Relaxed crystal structures

Na3Fe3TiO8 (P2/m), relaxed in r2SCAN+U:
{"group": "P2/m", "cell": {"a": 5.2, "b": 5.995, "c": 5.719, "beta": 108.19}, "sites": [["Na", "1a", 0, 0, 0], ["Na", "2j", 0.5, 0.2605, 0], ["Fe", "1g", 0.5, 0, 0.5], ["Fe", "2k", 0, 0.2496, 0.5], ["Ti", "1h", 0.5, 0.5, 0.5], ["O", "2m", 0.2326, 0, 0.7028], ["O", "2n", 0.2454, 0.5, 0.6896], ["O", "4o", 0.2741, 0.2538, 0.3063]]}

FeTiO3 (P1), relaxed in r2SCAN+U:
{"group": "P1", "cell": {"a": 5.102, "b": 5.108, "c": 9.789, "alpha": 75.36, "beta": 75.32, "gamma": 60.16}, "sites": [["Fe", "1a", 0, 0, 0], ["Fe", "1a", 0.1429, 0.141, 0.5764], ["Fe", "1a", 0.5, 0.4916, 0.5076], ["Fe", "1a", 0.742, 0.7528, 0.7503], ["Ti", "1a", 0.2515, 0.2386, 0.2594], ["Ti", "1a", 0.3918, 0.3914, 0.8127], ["Ti", "1a", 0.6425, 0.6436, 0.0582], ["Ti", "1a", 0.8982, 0.8892, 0.3176], ["O", "1a", 0.0032, 0.6753, 0.9189], ["O", "1a", 0.1325, 0.4597, 0.6728], ["O", "1a", 0.1793, 0.9074, 0.4004], ["O", "1a", 0.2663, 0.6159, 0.1694], ["O", "1a", 0.4035, 0.0181, 0.9133], ["O", "1a", 0.447, 0.7439, 0.6643], ["O", "1a", 0.5274, 0.1746, 0.4024], ["O", "1a", 0.6298, 0.9521, 0.1706], ["O", "1a", 0.6627, 0.4124, 0.9095], ["O", "1a", 0.7313, 0.143, 0.6734], ["O", "1a", 0.9187, 0.5098, 0.4025], ["O", "1a", 0.9647, 0.2394, 0.1668]]}

MgTiO3 (R3), no spin, relaxed in r2SCAN+U:
{"group": "R3", "cell": {"a": 5.095, "c": 27.597}, "sites": [["Mg", "3a", 0, 0, 0], ["Mg", "3a", 0, 0, 0.1413], ["Mg", "3a", 0, 0, 0.3892], ["Mg", "3a", 0, 0, 0.6419], ["Ti", "3a", 0, 0, 0.248], ["Ti", "3a", 0, 0, 0.488], ["Ti", "3a", 0, 0, 0.7389], ["Ti", "3a", 0, 0, 0.8925], ["O", "9b", 0.0069, 0.7094, 0.6976], ["O", "9b", 0.0186, 0.3757, 0.609], ["O", "9b", 0.0212, 0.3097, 0.4485], ["O", "9b", 0.0235, 0.6721, 0.8636]]}

Fe2TiO4 (C2/m), relaxed in r2SCAN+U:
{"group": "C2/m", "cell": {"a": 10.379, "b": 6.198, "c": 5.142, "beta": 91.66}, "sites": [["Fe", "2a", 0, 0, 0], ["Fe", "2d", 0, 0.5, 0.5], ["Fe", "4e", 0.25, 0.25, 0], ["Ti", "4i", 0.1735, 0, 0.4321], ["O", "4i", 0.1668, 0, 0.7982], ["O", "4i", 0.3305, 0, 0.2758], ["O", "8j", 0.094, 0.2288, 0.2782]]}

FeTiO3 (C2/c), relaxed in r2SCAN+U:
{"group": "C2/c", "cell": {"a": 5.067, "b": 8.985, "c": 9.503, "beta": 93.17}, "sites": [["Fe", "8f", 0.0033, 0.1551, 0.4532], ["Ti", "4e", 0, 0.4819, 0.25], ["Ti", "4e", 0, 0.8052, 0.25], ["O", "8f", 0.141, 0.3543, 0.644], ["O", "8f", 0.1693, 0.0427, 0.6293], ["O", "8f", 0.1775, 0.331, 0.1316]]}

MgTiO3 (P-31c), no spin, relaxed in r2SCAN+U:
{"group": "P-31c", "cell": {"a": 5.055, "c": 9.42}, "sites": [["Mg", "4f", "1/3", "2/3", 0.5442], ["Ti", "2a", 0, 0, 0.25], ["Ti", "2c", "1/3", "2/3", 0.25], ["O", "12i", 0.0348, 0.3406, 0.1314]]}

FeTiO3 (Cc), relaxed in r2SCAN+U:
{"group": "Cc", "cell": {"a": 5.084, "b": 8.789, "c": 9.594, "beta": 91}, "sites": [["Fe", "4a", 0, 0.0022, 0], ["Fe", "4a", 0.0037, 0.3335, 0.5003], ["Ti", "4a", 0.4977, 0.1668, 0.2836], ["Ti", "4a", 0.4985, 0.1654, 0.7168], ["O", "4a", 0.1452, 0.4934, 0.6377], ["O", "4a", 0.1672, 0.1727, 0.6289], ["O", "4a", 0.1859, 0.1783, 0.1351], ["O", "4a", 0.324, 0.3295, 0.3684], ["O", "4a", 0.3322, 0.3175, 0.8624], ["O", "4a", 0.3569, 0.0033, 0.8678]]}

FeTiO3 (P1), relaxed in r2SCAN+U:
{"group": "P1", "cell": {"a": 5.128, "b": 7.429, "c": 5.602, "alpha": 84.69, "beta": 91.07, "gamma": 90.59}, "sites": [["Ti", "1a", 0, 0.158, 0.316], ["Ti", "1a", 0.495, 0.6711, 0.7875], ["Ti", "1a", -0.0034, 0.6643, 0.2975], ["Ti", "1a", 0.4889, 0.3632, 0.2101], ["Fe", "1a", -0.0037, 0.3726, 0.7333], ["Fe", "1a", 0.4905, 0.872, 0.2192], ["Fe", "1a", -0.0083, 0.8775, 0.7315], ["Fe", "1a", 0.4984, 0.16, 0.7938], ["O", "1a", 0.3139, 0.2721, 0.4831], ["O", "1a", 0.8316, 0.4309, 0.3418], ["O", "1a", 0.8675, 0.1263, 0.6472], ["O", "1a", 0.6794, 0.7495, 0.5178], ["O", "1a", 0.1617, 0.6196, 0.6536], ["O", "1a", 0.1198, 0.9211, 0.3446], ["O", "1a", 0.8095, 0.7446, 0.0289], ["O", "1a", 0.3748, 0.9062, 0.8663], ["O", "1a", 0.3168, 0.6003, 0.1657], ["O", "1a", 0.1893, 0.2578, 0.0416], ["O", "1a", 0.6704, 0.1306, 0.1711], ["O", "1a", 0.6173, 0.4325, 0.8658]]}

FeTiO3 (P1), relaxed in r2SCAN+U:
{"group": "P1", "cell": {"a": 5.075, "b": 7.669, "c": 5.485, "alpha": 84.39, "beta": 89.46, "gamma": 89.72}, "sites": [["Fe", "1a", 0, 0.145, 0.29], ["Fe", "1a", -0.0111, 0.8716, 0.7107], ["Fe", "1a", 0.4905, 0.1411, 0.7937], ["Fe", "1a", 0.5021, 0.3503, 0.2088], ["Ti", "1a", 0.0074, 0.3395, 0.7016], ["Ti", "1a", 0.4943, 0.6453, 0.7849], ["Ti", "1a", 0.4956, 0.865, 0.1981], ["Ti", "1a", 0.0047, 0.644, 0.2897], ["O", "1a", 0.2869, 0.2561, 0.4957], ["O", "1a", 0.8585, 0.4267, 0.3546], ["O", "1a", 0.8489, 0.1121, 0.6683], ["O", "1a", 0.6798, 0.7464, 0.4985], ["O", "1a", 0.1684, 0.589, 0.6495], ["O", "1a", 0.1656, 0.8863, 0.3438], ["O", "1a", 0.7998, 0.7417, 0.0236], ["O", "1a", 0.3671, 0.8823, 0.8587], ["O", "1a", 0.3301, 0.6035, 0.143], ["O", "1a", 0.1889, 0.2614, 0.9775], ["O", "1a", 0.6448, 0.0813, 0.1742], ["O", "1a", 0.6709, 0.43, 0.8411]]}
